Crystal record: V2Ir (I4/mmm)

V2Ir was derived from V2Ru (I4/mmm; itself a constructed crystal) by replacing Ru by Ir.

Method
Our DFT code relaxed the cell in r2SCAN, with our DFT code's soft PAW datasets, plane waves to 500 eV, Gaussian smearing of 0.1 eV. A copy was also relaxed with the hybrid HSE06 (our DFT code), PBEsol (our DFT code) and the machine-learned potential PET-OMat-S.

Computing times, on virtual CPUs of a shared AMD EPYC server
Method | k-points | One run
r2SCAN (our DFT code) | 13×13×13 | 31 s on 1 CPU
r2SCAN (VASP) | 13×13×13 | not given
PBEsol (our DFT code) | 13×13×13 | 22 s on 1 CPU
rMS-RPBEl (VASP) | 13×13×13 | not given
r2SCAN (our DFT code, second run) | 13×13×13 | 18 s on 1 CPU
HSE06 (our DFT code) | 11×11×11 | 39 s on 4 CPUs
HSE12s (our DFT code) | 11×11×11 | 36 s on 4 CPUs
RPA@PBEsol (VASP) | n/a | not given
PET-OMat-S | n/a | under 1 s on 1 CPU
One run is the wall time to compute the 3-atom cell from scratch, at fixed geometry with those k-points, plus any analysis of its bands, orbitals and charges, which differs between methods. The RPA's time for a cell covers about twenty starts of its program, on the primitive cell and several k-meshes, which count as one run.

The Fermi velocity is from interpolated bands, which at times puts it 10 to 20% too low. HSE06 tends to make a metal's bands too wide and its moments too large, so a GGA is often nearer to measurement. The density of states is a broadened average over interpolated bands, and can be 20% or more from the value at the Fermi level itself.

Properties
Property | Method and value
Formation energy (eV/atom) | r2SCAN gives −0.425, HSE06 gives −0.488, PBEsol gives −0.356, PET-OMat-S gives −0.376
Volume per atom (Å³) | r2SCAN gives 13.40, HSE06 gives 13.20, PBEsol gives 13.18, PET-OMat-S gives 13.67
Bulk modulus (GPa) | r2SCAN gives 262, HSE06 gives 279, PBEsol gives 266, PET-OMat-S gives 228
Density of states at E_F (states/eV per atom) | r2SCAN gives 1.12, HSE06 gives 0.83, PBEsol gives 1.17
Shear modulus (GPa) | r2SCAN gives 98, PBEsol gives 96, PET-OMat-S gives 78
Debye temperature from elasticity (K) | r2SCAN gives 399, PBEsol gives 395, PET-OMat-S gives 357
Highest phonon at Γ (cm⁻¹) | HSE06 gives 387, PBEsol gives 358, PET-OMat-S gives 340
Mean Fermi velocity (10⁵ m/s) | r2SCAN gives 3.4, HSE06 gives 4.3, PBEsol gives 3.3

It has no band gap in r2SCAN, and the states at the Fermi level are mainly V d and Ir d. It has none in HSE06 or HSE12s either.

Stability
At 0 K, PBEsol finds no imaginary vibration at the zone centre. The RPA's numerical error is about 5 meV per atom in a crystal with a clear gap and 15 in one without (40 in a magnetic metal), or at times three times that, so it doesn't resolve smaller differences. In RPA@PBEsol (VASP), at the r2SCAN geometry and so with some strain energy, this crystal's formation energy from the elements is −0.399 eV/atom.

Structure
The crystal is tetragonal (I4/mmm). Its primitive cell in extended XYZ format, in Å:
3
Lattice="0 -2.9693 0 -2.9693 0 0 1.4846 -1.4846 -4.5611" pbc="T T T"
V -1.485 -1.485 -1.591
V 0 -2.969 -2.97
Ir 0 0 0